Relaxed surfaces of Sr3RhZn2 (Pnma)

Miller indices refer to the conventional cell with roughly a = 12.7 Å, b = 4.4 Å, c = 13.0 Å. A slab's termination, or an adsorbate's site, needn't be the most stable one. Unless it was free, the lattice is the bulk crystal's, which may come from another functional.

A (111) slab (20 Rh, 60 Sr and 40 Zn atoms), relaxed in r2SCAN+rVV10:
120
Lattice="13.3268 0 0 1.4305 13.5393 0 0 0 36.933" pbc="T T F"
Sr 6.402 13.218 7.951
Sr 3.826 4.197 8.418
Zn 9.543 12.788 8.968
Sr 1.363 7.822 9.061
Sr 7.724 2.446 9.29
Sr 12.636 11.654 9.405
Rh 3.932 6.608 9.935
Sr 8.476 9.975 9.903
Zn 4.748 1.596 10.441
Zn 11.625 8.586 10.417
Zn 2.217 10.669 10.446
Rh 7.705 13.107 10.525
Zn 6.083 7.639 10.563
Zn 11.847 1.48 10.945
Rh 9.916 3.009 11.057
Zn 2.248 5.399 11.134
Sr 9.274 6.003 11.147
Rh 13.625 9.57 11.459
Sr 5.071 11.869 11.505
Sr 5.231 4.775 11.92
Sr 9.068 0.215 11.98
Sr 1.759 2.419 12.165
Sr 3.223 8.206 12.299
Zn 8.096 3.159 12.623
Sr 13.042 6.553 12.737
Zn 7.98 11.645 12.654
Sr 14.407 12.424 12.919
Sr 10.996 9.971 13.198
Sr 5.677 1.077 13.418
Rh 2.576 5.277 13.61
Sr 11.107 3.148 13.65
Sr 7.057 8.684 13.743
Zn 13.935 9.348 14.024
Zn 4.26 13.364 14.285
Zn 10.253 6.992 14.38
Rh 6.218 11.76 14.461
Rh 8.501 1.745 14.705
Zn 4.566 6.432 14.656
Zn 10.491 0.206 14.878
Zn 0.784 4.129 14.93
Sr 7.72 4.839 15.318
Rh 12.178 8.211 15.471
Sr 3.639 10.428 15.513
Sr 9.07 12.446 15.799
Sr 3.713 3.537 15.853
Sr 1.663 6.923 16.094
Sr 0.351 1.172 16.283
Zn 6.709 1.882 16.464
Zn 6.596 10.387 16.573
Sr 12.973 11.097 16.732
Sr 11.635 5.333 16.849
Sr 9.588 8.677 17.12
Sr 5.666 13.355 17.261
Sr 9.664 1.882 17.532
Rh 1.119 4.037 17.476
Sr 5.605 7.449 17.704
Zn 12.532 8.117 18.015
Zn 2.823 12.094 18.195
Zn 8.81 5.778 18.395
Rh 4.813 10.517 18.368
Zn 3.086 5.247 18.538
Rh 7.084 0.508 18.565
Zn 10.504 12.47 18.738
Zn 12.691 2.908 18.918
Sr 6.292 3.576 19.229
Sr 2.233 9.143 19.401
Rh 10.777 6.988 19.457
Sr 7.661 11.209 19.672
Sr 2.308 2.348 19.813
Sr 13.588 5.693 20.084
Sr 13.681 13.467 20.201
Zn 5.3 0.638 20.36
Zn 5.187 9.143 20.469
Sr 11.546 9.854 20.65
Sr 10.234 4.103 20.839
Sr 8.183 7.489 21.08
Sr 4.257 12.119 21.134
Sr 8.257 0.597 21.42
Rh 13.045 2.815 21.462
Sr 4.176 6.187 21.615
Zn 11.112 6.897 22.003
Zn 1.405 10.819 22.055
Rh 3.396 9.28 22.228
Zn 7.33 4.594 22.277
Rh 7.109 12.805 22.472
Zn 1.643 4.033 22.553
Zn 9.067 11.201 22.648
Zn 11.288 1.677 22.909
Sr 4.839 2.342 23.19
Rh 9.321 5.748 23.323
Sr 14.116 7.877 23.283
Sr 6.219 9.948 23.515
Sr 0.901 1.055 23.735
Sr 12.247 12.14 24.014
Sr 12.181 4.473 24.196
Zn 3.801 7.866 24.31
Zn 5.347 12.919 24.279
Sr 8.674 2.82 24.633
Sr 10.137 8.607 24.768
Sr 6.666 6.25 25.013
Sr 2.828 10.811 24.952
Sr 8.256 12.696 25.428
Rh 11.598 1.455 25.474
Sr 2.622 5.022 25.786
Zn 9.648 5.627 25.799
Rh 1.98 8.016 25.876
Zn 13.376 9.545 25.988
Zn 5.813 3.387 26.37
Rh 5.622 11.458 26.408
Zn 9.679 0.356 26.487
Zn 0.271 2.44 26.516
Zn 7.148 9.43 26.492
Sr 3.42 1.051 27.03
Rh 7.964 4.417 26.998
Sr 14.018 12.911 27.528
Sr 4.173 8.58 27.643
Sr 10.533 3.204 27.872
Zn 3.784 11.777 27.965
Sr 8.071 6.829 28.515
Sr 6.925 11.347 28.982

A (211) slab (12 Rh, 36 Sr and 24 Zn atoms), relaxed in r2SCAN+rVV10:
72
Lattice="13.6147 0 0 -2.8005 15.065 0 0 0 25.7946" pbc="T T F"
Zn 12.287 3.49 7.811
Sr 1.773 4.137 8.12
Zn 4.148 10.568 8.137
Zn 0.389 7.167 8.397
Rh 8.156 12.747 8.641
Sr 9.399 4.305 8.705
Sr 11.338 0.541 9.093
Zn 7.159 6.712 9.111
Sr 10.801 8.052 9.126
Rh 12.407 5.449 9.187
Sr 4.08 0.143 9.301
Sr 7.124 10.124 9.252
Sr 5.267 13.439 9.283
Sr 1.196 10.616 9.365
Sr 10.926 12.519 9.363
Sr 3.945 7.609 9.643
Zn 8.219 1.475 10.175
Rh 2.65 2.461 10.334
Sr 5.586 3.764 10.338
Rh 4.195 10.584 10.559
Zn 1.198 0.468 10.665
Zn 8.021 13.092 10.983
Sr -0.298 3.304 11.177
Zn 10.979 5.704 11.215
Zn 2.57 4.754 11.264
Zn -1.361 9.92 11.387
Sr 0.263 7.069 11.452
Zn 2.877 12.567 11.501
Rh 9.501 0.033 11.748
Zn 5.655 9.153 12.04
Sr 8.001 6.745 12.102
Rh 10.948 7.957 12.308
Sr 9.584 2.927 12.648
Sr 9.299 10.57 12.588
Sr -0.191 13.016 12.631
Sr 6.528 0.487 12.757
Sr 5.686 12.307 13.038
Sr 2.63 9.867 13.147
Sr 2.915 2.224 13.207
Sr 9.604 14.844 13.164
Rh 1.266 4.838 13.487
Sr 4.213 6.049 13.693
Zn 6.559 3.642 13.754
Rh 2.714 12.762 14.046
Zn 9.337 0.227 14.294
Sr 11.952 5.726 14.343
Zn -0.039 2.874 14.408
Zn 9.644 8.04 14.531
Zn 1.236 7.091 14.579
Sr -1.103 9.491 14.618
Zn 1.393 14.768 14.812
Zn 11.016 12.326 15.13
Rh 8.019 2.21 15.236
Sr 6.629 9.031 15.456
Rh 9.564 10.333 15.461
Zn 3.995 11.319 15.62
Sr 8.269 5.186 16.152
Sr 1.289 0.275 16.432
Sr 11.018 2.179 16.43
Sr 5.091 2.67 16.542
Sr 8.134 12.651 16.493
Sr 4.147 14.421 16.511
Rh -0.193 7.345 16.607
Sr 1.413 4.743 16.668
Zn 5.055 6.083 16.683
Sr 0.876 12.253 16.702
Sr 2.816 8.49 17.09
Rh 4.058 0.048 17.154
Zn 11.825 5.628 17.398
Zn 8.067 2.227 17.658
Sr 10.441 8.657 17.675
Zn -0.073 9.305 17.984
